Relaxed point defects in ZnIn4P4S (R3m)

Each is one defect in a periodic cell, named by the atoms that it adds and removes. Nearby atoms may have rearranged, and its site needn't be the most stable one. Unless it was free, the lattice is the bulk crystal's, which may come from another functional.

P in place of one S atom (In28P29S6Zn7, charge +1), relaxed in r2SCAN+rVV10:
70
Lattice="-8.2254 -7.1234 0 2.0564 -10.6851 0 0 -2.3745 16.6753" pbc="T T T"
Zn -3.995 -14.186 0.056
Zn -6.055 -10.604 0.057
P 0.83 -6.644 1.365
P -1.935 -10.688 2.247
P -6.154 -17.744 2.284
P -4.064 -7.031 2.277
P -1.941 -3.546 2.279
P -3.845 -14.2 2.364
P -5.978 -10.473 2.363
In -5.99 -15.332 2.967
In 0.209 -4.64 2.968
In 0.092 -11.882 3.207
In -4.017 -11.832 3.201
In -6.143 -8.153 3.245
In -2.383 -8.515 3.3
In -3.915 -4.715 3.28
P -6.198 -15.386 5.564
P 0.021 -4.793 5.571
P -4.096 -11.857 5.749
P -0.013 -11.903 5.745
P -6.178 -8.266 5.771
P -2.044 -8.317 5.757
P -4.089 -4.756 5.798
In 0.058 -9.518 6.546
In 0.012 -2.431 6.534
In -4.163 -16.565 6.569
In -6.167 -13.062 6.566
In -4.138 -9.496 6.624
In -2.004 -5.926 6.597
In -2.071 -13.07 6.659
P -4.183 -16.608 9.128
P -6.214 -13.083 9.134
P -0.026 -9.519 9.11
P -2.053 -5.979 9.147
P -0.039 -2.4 9.11
P -2.133 -13.109 9.216
P -4.157 -9.508 9.158
In -6.206 -17.835 10.009
In -6.216 -10.712 10.001
In -2.083 -10.708 9.973
In -4.164 -7.118 9.953
In -2.08 -3.602 9.978
In -4.208 -14.287 10.119
In -0.003 -7.175 10.051
P -2.135 -10.727 12.53
P -4.221 -7.132 12.517
P -2.113 -3.635 12.532
P -6.248 -17.819 12.593
P -6.237 -10.714 12.562
P -0.044 -7.19 12.625
P -4.3 -14.34 12.711
In -0.069 -11.946 13.303
In -2.167 -8.337 13.309
In -2.135 -15.454 13.373
In -4.177 -11.923 13.387
In -6.244 -8.344 13.406
In -0.048 -4.801 13.413
In -6.349 -15.559 13.77
S -0.119 -12.016 15.829
S -2.254 -8.321 15.838
S -2.008 -15.452 15.892
S -4.093 -11.825 15.91
S -6.215 -8.304 15.932
S 0.028 -4.747 15.928
P -6.042 -15.349 16.359
Zn -0.636 -9.856 16.523
Zn -2.12 -13.123 16.603
Zn -4.226 -9.492 16.624
Zn -8.191 -9.554 16.653
Zn -2.032 -5.874 16.652

P in place of one S atom (In28P29S6Zn7, atomic moments summing to 0.5 μB), relaxed in r2SCAN+rVV10:
70
Lattice="-8.2254 -7.1234 0 2.0564 -10.6851 0 0 -2.3745 16.6753" pbc="T T T"
Zn -8.209 -7.186 -0.001
Zn -4.022 -14.176 0.076
Zn -6.057 -10.641 0.076
P 0.779 -6.683 1.365
P -6.138 -17.774 2.303
P -1.952 -10.621 2.294
P -4.036 -7.088 2.301
P -1.98 -3.561 2.297
P -3.898 -14.175 2.385
P -6.046 -10.521 2.385
In -6.042 -15.347 2.972
In 0.136 -4.722 2.992
In -1.877 -8.194 3.102
In 0.056 -11.876 3.177
In -4.016 -11.779 3.205
In -6.104 -8.193 3.246
In -3.983 -4.755 3.234
P -6.2 -15.392 5.58
P 0.006 -4.786 5.603
P -0.007 -11.885 5.736
P -2.033 -8.307 5.682
P -4.098 -11.857 5.756
P -6.178 -8.272 5.776
P -4.082 -4.761 5.78
In 0.025 -9.493 6.547
In 0.003 -2.42 6.535
In -4.152 -16.565 6.557
In -6.17 -13.06 6.557
In -2.057 -13.073 6.624
In -4.1 -9.475 6.566
In -2.01 -5.963 6.597
P -4.174 -16.607 9.125
P -6.208 -13.082 9.133
P -4.143 -9.503 9.126
P -0.025 -9.518 9.118
P -0.031 -2.398 9.117
P -2.118 -13.104 9.192
P -2.057 -5.977 9.154
In -6.2 -17.831 10.009
In -6.195 -10.707 9.991
In -2.086 -10.708 9.972
In -4.161 -7.126 9.959
In -2.076 -3.599 9.981
In -4.187 -14.278 10.099
In -0.002 -7.171 10.051
P -2.142 -10.732 12.532
P -4.219 -7.137 12.526
P -2.114 -3.632 12.536
P -6.244 -17.819 12.59
P -6.233 -10.714 12.561
P -0.041 -7.19 12.623
P -4.287 -14.33 12.686
In -0.07 -11.939 13.314
In -2.161 -8.343 13.323
In -2.137 -15.454 13.386
In -4.181 -11.926 13.418
In -6.246 -8.347 13.421
In -0.047 -4.8 13.42
In -6.326 -15.548 13.754
S -0.136 -12.038 15.832
S -2.281 -8.329 15.845
S -2.017 -15.469 15.899
S -4.105 -11.834 15.932
S -6.242 -8.305 15.939
S 0.014 -4.754 15.931
P -6.049 -15.36 16.312
Zn -0.719 -9.906 16.574
Zn -2.12 -13.152 16.664
Zn -4.264 -9.482 16.671
Zn -2.042 -5.885 16.673

P in place of one S atom (In64P65S15Zn16, charge -1), relaxed in r2SCAN+rVV10:
160
Lattice="-16.4508 0 0 -8.2254 -14.2469 0 -8.2254 4.7489 16.6753" pbc="T T T"
P -22.622 -10.686 2.301
P -18.527 -10.697 2.304
P -14.376 -10.696 2.31
P -10.279 -10.687 2.298
P -20.561 -7.126 2.303
P -16.451 -7.101 2.309
P -12.341 -7.126 2.301
P -8.226 -7.124 2.299
P -18.508 -3.56 2.302
P -14.394 -3.559 2.303
P -10.282 -3.563 2.301
P -6.169 -3.562 2.299
P -16.453 0 2.296
P -12.341 -0.002 2.303
P -8.227 0.003 2.3
P -4.112 -0.001 2.3
In -24.678 -11.874 3.152
In -20.571 -11.876 3.168
In -16.453 -11.861 3.151
In -12.332 -11.877 3.168
In -22.619 -8.311 3.15
In -18.497 -8.318 3.152
In -14.406 -8.317 3.154
In -10.286 -8.312 3.15
In -20.564 -4.752 3.152
In -12.341 -4.753 3.152
In -16.452 -4.741 3.169
In -8.226 -4.75 3.151
In -18.509 -1.187 3.152
In -14.398 -1.186 3.153
In -10.282 -1.186 3.152
In -6.172 -1.185 3.151
P -24.676 -11.879 5.712
P -20.566 -11.875 5.729
P -16.451 -11.873 5.72
P -12.333 -11.876 5.729
P -22.618 -8.314 5.712
P -18.506 -8.311 5.72
P -14.394 -8.312 5.722
P -10.283 -8.313 5.712
P -20.561 -4.75 5.713
P -12.34 -4.75 5.713
P -8.225 -4.75 5.711
P -16.45 -4.746 5.73
P -18.503 -1.186 5.712
P -14.4 -1.185 5.713
P -10.283 -1.187 5.713
P -6.168 -1.186 5.712
In -24.677 -9.502 6.561
In -20.563 -9.497 6.578
In -16.452 -9.499 6.579
In -12.339 -9.498 6.578
In -22.619 -5.938 6.566
In -18.508 -5.938 6.578
In -14.394 -5.939 6.579
In -10.284 -5.938 6.566
In -20.562 -2.373 6.562
In -16.452 -2.373 6.581
In -12.343 -2.373 6.562
In -8.226 -2.374 6.566
In -18.505 1.185 6.581
In -14.397 1.185 6.58
In -10.281 1.186 6.578
In -6.172 1.187 6.577
P -24.676 -9.506 9.118
P -20.563 -9.497 9.139
P -16.451 -9.499 9.141
P -12.338 -9.497 9.139
P -22.618 -5.939 9.123
P -18.509 -5.938 9.139
P -14.393 -5.939 9.14
P -10.284 -5.938 9.123
P -20.557 -2.372 9.119
P -16.451 -2.374 9.139
P -12.346 -2.371 9.119
P -8.225 -2.374 9.123
P -18.505 1.185 9.14
P -14.395 1.186 9.139
P -10.28 1.185 9.139
P -6.17 1.185 9.138
In -26.731 -10.685 9.993
In -22.622 -10.685 9.994
In -18.509 -10.687 9.997
In -14.394 -10.687 9.997
In -24.678 -7.132 9.979
In -20.568 -7.122 10.002
In -16.452 -7.123 9.997
In -12.335 -7.122 10.002
In -22.614 -3.559 9.979
In -18.509 -3.562 9.994
In -14.395 -3.562 9.994
In -10.29 -3.558 9.977
In -20.564 -0.003 9.992
In -16.451 -0.001 9.999
In -12.339 -0.002 9.993
In -8.226 -0.006 10.001
P -24.678 -7.117 12.524
P -26.729 -3.565 12.523
P -22.624 -3.565 12.524
P -28.783 -7.121 12.562
P -20.571 -7.12 12.562
P -16.452 -7.124 12.558
P -18.51 -3.563 12.553
P -14.392 -3.564 12.553
P -24.676 -0.009 12.562
P -20.565 -0.002 12.553
P -16.45 -0.001 12.558
P -12.336 -0.003 12.552
P -22.621 3.561 12.558
P -18.507 3.563 12.552
P -14.396 3.565 12.553
P -10.282 3.561 12.558
In -26.718 -8.306 13.409
In -22.638 -8.304 13.409
In -18.515 -8.308 13.399
In -14.392 -8.308 13.4
In -20.577 -4.739 13.41
In -16.452 -4.745 13.396
In -12.326 -4.739 13.407
In -22.618 -1.205 13.408
In -18.508 -1.188 13.395
In -14.394 -1.189 13.395
In -10.286 -1.205 13.408
In -20.562 2.372 13.397
In -16.452 2.375 13.396
In -12.344 2.372 13.396
In -8.227 2.367 13.4
In -24.678 -4.748 13.451
S -30.847 -8.309 15.909
S -26.739 -8.337 15.913
S -22.622 -8.33 15.914
S -18.513 -8.308 15.907
S -28.812 -4.738 15.912
P -24.682 -4.746 15.919
S -20.544 -4.739 15.913
S -16.452 -4.744 15.905
S -26.759 -1.171 15.913
S -22.604 -1.174 15.915
S -18.503 -1.182 15.904
S -14.406 -1.182 15.904
S -24.68 2.373 15.909
S -20.565 2.373 15.906
S -16.455 2.366 15.904
S -12.346 2.374 15.905
Zn -28.773 -9.495 16.665
Zn -24.684 -9.495 16.661
Zn -20.586 -9.496 16.661
Zn -16.456 -9.497 16.661
Zn -26.636 -5.861 16.655
Zn -22.739 -5.874 16.662
Zn -18.52 -5.921 16.66
Zn -14.389 -5.922 16.664
Zn -24.674 -2.498 16.661
Zn -20.568 -2.375 16.662
Zn -16.456 -2.371 16.664
Zn -12.341 -2.37 16.664
Zn -22.618 1.172 16.665
Zn -18.51 1.187 16.666
Zn -14.403 1.187 16.664
Zn -10.296 1.171 16.663
